Relaxed structures: P63/mmc Ta2GaC(0001) on P21/c La2Si2O7(011)

10 cells of Ta2GaC(0001) on 1 of La2Si2O7(011), with [1-100] along [100]; the film is strained by +2.0% and +1.0% in the plane and −1.5% along its normal. The learned potential PET-MAD placed the film on the substrate, for up to three pairs of terminations. DFT then relaxed up to 6 Å on each side of the interface, with the rest of the substrate held and the rest of the film rigid, and the same atoms of each slab alone.

The strained slab of P63/mmc Ta2GaC(0001) alone (20 C, 20 Ga and 40 Ta atoms), relaxed in r2SCAN+rVV10:
80
Lattice="5.4243 0 0 -0.0936 15.7818 0 0 0 25.6" pbc="T T F"
Ta 3.151 0.827 7.221
Ta 0.429 2.405 7.221
Ta 3.132 3.983 7.221
Ta 0.411 5.561 7.221
Ta 3.113 7.14 7.221
Ta 0.392 8.718 7.221
Ta 3.095 10.296 7.221
Ta 0.373 11.874 7.221
Ta 3.076 13.452 7.221
Ta 0.354 15.031 7.221
C 4.963 0.825 8.371
C 2.242 2.403 8.371
C 4.944 3.981 8.371
C 2.223 5.559 8.371
C 4.926 7.138 8.371
C 2.204 8.716 8.371
C 4.907 10.294 8.371
C 2.185 11.872 8.371
C 4.888 13.45 8.371
C 2.167 15.029 8.371
Ta 1.351 0.823 9.603
Ta 4.054 2.401 9.603
Ta 1.332 3.98 9.603
Ta 4.035 5.558 9.602
Ta 1.313 7.136 9.603
Ta 4.016 8.714 9.602
Ta 1.295 10.292 9.602
Ta 3.997 11.87 9.603
Ta 1.276 13.449 9.603
Ta 3.979 15.027 9.603
Ga 3.163 0.818 11.74
Ga 0.442 2.397 11.74
Ga 3.145 3.975 11.74
Ga 0.423 5.553 11.74
Ga 3.126 7.131 11.74
Ga 0.404 8.709 11.74
Ga 3.107 10.287 11.74
Ga 0.386 11.866 11.74
Ga 3.088 13.444 11.74
Ga 0.367 15.022 11.74
Ta 1.343 0.827 13.868
Ta 4.046 2.406 13.868
Ta 1.325 3.984 13.868
Ta 4.027 5.562 13.868
Ta 1.306 7.14 13.868
Ta 4.009 8.718 13.868
Ta 1.287 10.296 13.868
Ta 3.99 11.875 13.868
Ta 1.268 13.453 13.868
Ta 3.971 15.031 13.868
C 4.961 0.826 15.099
C 2.239 2.405 15.099
C 4.942 3.983 15.099
C 2.221 5.561 15.099
C 4.923 7.139 15.099
C 2.202 8.717 15.099
C 4.905 10.296 15.099
C 2.183 11.874 15.099
C 4.886 13.452 15.099
C 2.164 15.03 15.099
Ta 3.151 0.829 16.312
Ta 0.429 2.407 16.312
Ta 3.132 3.985 16.312
Ta 0.411 5.563 16.312
Ta 3.113 7.141 16.312
Ta 0.392 8.72 16.312
Ta 3.095 10.298 16.312
Ta 0.373 11.876 16.312
Ta 3.076 13.454 16.312
Ta 0.354 15.032 16.312
Ga 1.347 0.828 18.413
Ga 4.05 2.406 18.413
Ga 1.329 3.984 18.413
Ga 4.031 5.563 18.413
Ga 1.31 7.141 18.413
Ga 4.013 8.719 18.413
Ga 1.291 10.297 18.413
Ga 3.994 11.875 18.413
Ga 1.273 13.454 18.413
Ga 3.975 15.032 18.413

The interface (20 C, 20 Ga, 24 La, 84 O, 24 Si and 40 Ta atoms), relaxed in r2SCAN+rVV10:
212
Lattice="5.4243 0 0 -0.0936 15.7818 0 0 0 50.4" pbc="T T F"
La 4.159 8.813 7.425
La 4.361 2.788 7.63
O 2.598 10.458 7.642
O 1.254 2.454 7.858
O -0.059 10.707 8.001
O 0.51 7.665 8.083
O 4.003 0.796 8.243
La 3.93 12.674 8.634
Si 1.398 10.665 8.735
O 2.923 4.249 8.829
O 0.158 4.462 8.9
O 3.037 7.548 8.949
Si 1.486 3.535 9.033
O 5.3 14.545 9.309
Si 1.482 7.847 9.375
O 1.75 12.05 9.466
Si 4.056 15.571 9.491
O 2.789 14.564 9.624
O 1.398 9.43 9.804
La 4.201 5.778 10.276
O 1.453 2.929 10.576
O 0.997 6.945 10.608
O 4.534 12.316 10.721
O 4.272 0.711 10.839
La 1.281 13.653 11.215
O 3.96 10.018 11.795
Si 1.524 3.777 11.963
O 2.748 4.847 11.961
O 3.736 7.356 12.048
Si 4.138 11.605 12.108
O 0.158 4.639 12.242
Si 4.211 0.273 12.389
O -0.082 15.005 12.739
Si 3.972 8.756 12.785
O 2.79 12.223 12.774
O 2.753 15.262 12.816
La 1.401 6.818 12.94
O -0.044 11.924 13.104
O 4.497 1.539 13.345
O 1.871 2.879 13.254
O 5.337 8.669 13.68
O 2.748 8.839 13.888
La 4.075 3.812 14.079
La 1.358 0.878 14.238
La 4.066 13.662 14.512
La 1.349 10.728 14.671
O 2.677 5.701 14.863
O 0.087 5.87 15.07
O 0.927 13.001 15.405
O 3.553 11.661 15.497
O 0.044 2.616 15.646
La 4.023 7.722 15.81
O 2.578 15.059 15.934
O 2.634 2.317 15.976
Si 1.452 5.784 15.966
O -0.011 15.317 16.011
Si 1.214 14.267 16.36
O 5.299 9.881 16.468
Si 1.278 2.92 16.658
O 1.738 7.153 16.765
Si 3.943 10.743 16.761
O 2.71 9.691 16.871
O 1.448 4.509 16.967
La 4.108 0.986 17.451
O 1.217 13.835 17.922
O 0.888 2.108 17.994
O 4.537 7.585 18.037
O 4.113 11.64 18.108
La 1.317 8.707 18.579
O 3.976 5.184 19.063
O 2.715 0.002 19.159
O 3.686 2.54 19.265
Si 1.388 14.732 19.269
Si 4.147 6.773 19.372
O 0.031 15.594 19.563
Si 4.117 11.208 19.67
O 5.342 10.158 20.019
Si 3.973 3.909 20.065
O 2.79 7.377 20.054
O 2.753 10.415 20.096
La 1.401 1.971 20.22
O 5.38 7.077 20.384
O 1.778 13.814 20.534
O 4.404 12.474 20.625
O 5.337 3.823 20.96
O 2.748 3.993 21.168
La 3.982 14.747 21.359
La 1.264 11.813 21.518
La 4.066 8.816 21.792
La 1.349 5.881 21.951
O 2.677 0.854 22.143
O 0.087 1.024 22.35
O 0.927 8.154 22.685
O 3.553 6.814 22.777
O -0.049 13.551 22.926
La 4.023 2.875 23.091
Si 1.447 0.964 23.23
O 2.578 10.213 23.214
O -0.007 10.475 23.305
O 2.497 13.229 23.387
Si 1.215 9.415 23.645
O 5.272 5.062 23.81
O 1.712 2.372 23.952
Si 1.139 13.899 23.984
O 2.718 4.834 24.125
Si 3.908 5.939 24.081
O 1.355 15.496 24.256
La 4.021 11.838 24.824
O 1.173 8.928 25.189
O 4.549 2.299 25.291
O 3.985 6.851 25.428
O 0.665 13.271 25.397
La 1.153 3.944 25.738
O 2.472 10.942 26.346
Si 1.254 9.869 26.521
O -0.021 10.886 26.649
Si 4.015 1.885 26.734
O 3.573 0.267 26.958
O 2.371 5.566 27.048
Si 3.847 6.211 26.951
O 3.547 13.384 27.03
O 2.596 2.555 27.132
O 5.097 5.193 27.092
La 1.255 12.668 27.487
O 5.196 2.148 27.8
O 1.398 8.976 27.836
Si 3.952 14.717 27.804
O 4.06 7.272 28.164
O 0.087 14.806 28.221
La 1.528 1.012 28.441
La 0.998 6.891 28.359
O 2.955 14.819 29.158
Ga 3.101 5.161 30.787
Ga 3.361 7.81 30.893
Ga 3.178 2.601 31.031
Ga 3.103 14.681 31.021
Ga 0.594 5.105 31.101
Ga 3.641 10.449 31.137
Ga 0.759 11.584 31.059
Ga 0.279 14.042 31.101
Ga 0.652 2.379 31.222
Ga 0.955 8.875 31.152
Ta 1.871 0.866 33.23
Ta 1.791 7.161 33.238
Ta 4.534 2.409 33.344
Ta 1.816 4 33.327
Ta 4.485 5.6 33.274
Ta 4.495 8.74 33.301
Ta 1.78 10.349 33.321
Ta 4.48 11.912 33.297
Ta 1.768 13.461 33.263
Ta 4.475 15.035 33.255
C 0.043 0.839 34.476
C 2.714 2.407 34.522
C -0.012 4.014 34.5
C 2.698 5.597 34.5
C -0.022 7.156 34.477
C 2.68 8.736 34.489
C -0.046 10.336 34.497
C 2.673 11.909 34.518
C -0.038 13.487 34.505
C 2.662 15.049 34.468
Ta 3.639 0.834 35.712
Ta 0.917 2.425 35.719
Ta 3.61 4.01 35.726
Ta 0.886 5.602 35.703
Ta 3.589 7.17 35.71
Ta 0.871 8.74 35.709
Ta 3.576 10.318 35.723
Ta 0.859 11.903 35.725
Ta 3.564 13.487 35.709
Ta 0.85 15.063 35.7
Ga 1.818 0.856 37.822
Ga 4.521 2.435 37.822
Ga 1.799 4.013 37.822
Ga 4.502 5.591 37.822
Ga 1.781 7.169 37.822
Ga 4.483 8.747 37.822
Ga 1.762 10.325 37.822
Ga 4.465 11.904 37.822
Ga 1.743 13.482 37.822
Ga 4.446 15.06 37.822
Ta 3.631 0.856 39.932
Ta 0.91 2.434 39.932
Ta 3.612 4.013 39.932
Ta 0.891 5.591 39.932
Ta 3.594 7.169 39.932
Ta 0.872 8.747 39.932
Ta 3.575 10.325 39.932
Ta 0.853 11.903 39.932
Ta 3.556 13.482 39.932
Ta 0.835 15.06 39.932
C 0.018 0.854 41.128
C 2.72 2.432 41.128
C -0.001 4.01 41.128
C 2.702 5.588 41.128
C -0.02 7.166 41.128
C 2.683 8.745 41.128
C -0.039 10.323 41.128
C 2.664 11.901 41.128
C -0.057 13.479 41.128
C 2.646 15.057 41.128
Ta 1.825 0.854 42.372
Ta 4.528 2.432 42.372
Ta 1.807 4.01 42.372
Ta 4.509 5.588 42.372
Ta 1.788 7.167 42.372
Ta 4.491 8.745 42.372
Ta 1.769 10.323 42.372
Ta 4.472 11.901 42.372
Ta 1.75 13.479 42.372
Ta 4.453 15.058 42.372

The strained slab of P63/mmc Ta2GaC(0001) alone (20 C, 20 Ga and 40 Ta atoms), relaxed in r2SCAN+rVV10:
80
Lattice="5.4243 0 0 -0.0936 15.7818 0 0 0 25.6" pbc="T T F"
Ga 3.391 0.898 7.175
Ga 0.67 2.483 7.175
Ga 3.373 4.049 7.175
Ga 0.648 5.641 7.175
Ga 3.354 7.208 7.174
Ga 0.628 8.796 7.175
Ga 3.339 10.369 7.175
Ga 0.611 11.945 7.175
Ga 3.315 13.525 7.175
Ga 0.592 15.107 7.175
Ta 1.591 0.906 9.339
Ta 4.294 2.483 9.34
Ta 1.572 4.063 9.339
Ta 4.275 5.64 9.339
Ta 1.554 7.219 9.338
Ta 4.256 8.796 9.34
Ta 1.535 10.375 9.339
Ta 4.238 11.953 9.34
Ta 1.516 13.531 9.338
Ta 4.219 15.109 9.34
C 5.207 0.908 10.55
C 2.485 2.486 10.549
C 5.188 4.064 10.55
C 2.467 5.643 10.549
C 5.17 7.221 10.549
C 2.448 8.799 10.55
C 5.151 10.377 10.55
C 2.429 11.956 10.55
C 5.132 13.534 10.55
C 2.41 15.112 10.549
Ta 3.397 0.91 11.761
Ta 0.676 2.488 11.76
Ta 3.379 4.066 11.76
Ta 0.657 5.644 11.76
Ta 3.36 7.222 11.76
Ta 0.638 8.801 11.76
Ta 3.341 10.379 11.761
Ta 0.62 11.957 11.76
Ta 3.322 13.535 11.76
Ta 0.601 15.113 11.76
Ga 1.582 0.913 13.862
Ga 4.285 2.491 13.862
Ga 1.563 4.069 13.862
Ga 4.266 5.647 13.862
Ga 1.545 7.225 13.862
Ga 4.247 8.804 13.862
Ga 1.526 10.382 13.862
Ga 4.229 11.96 13.862
Ga 1.507 13.538 13.862
Ga 4.21 15.116 13.862
Ta 3.395 0.912 15.973
Ta 0.673 2.491 15.973
Ta 3.376 4.069 15.973
Ta 0.655 5.647 15.973
Ta 3.358 7.225 15.973
Ta 0.636 8.803 15.973
Ta 3.339 10.381 15.973
Ta 0.617 11.96 15.973
Ta 3.32 13.538 15.973
Ta 0.599 15.116 15.973
C 5.206 0.91 17.169
C 2.484 2.488 17.169
C 5.187 4.066 17.169
C 2.466 5.645 17.169
C 5.168 7.223 17.169
C 2.447 8.801 17.169
C 5.15 10.379 17.169
C 2.428 11.957 17.169
C 5.131 13.535 17.169
C 2.41 15.114 17.169
Ta 1.589 0.91 18.413
Ta 4.292 2.488 18.413
Ta 1.571 4.067 18.413
Ta 4.273 5.645 18.413
Ta 1.552 7.223 18.413
Ta 4.255 8.801 18.413
Ta 1.533 10.379 18.413
Ta 4.236 11.957 18.413
Ta 1.514 13.536 18.413
Ta 4.217 15.114 18.413
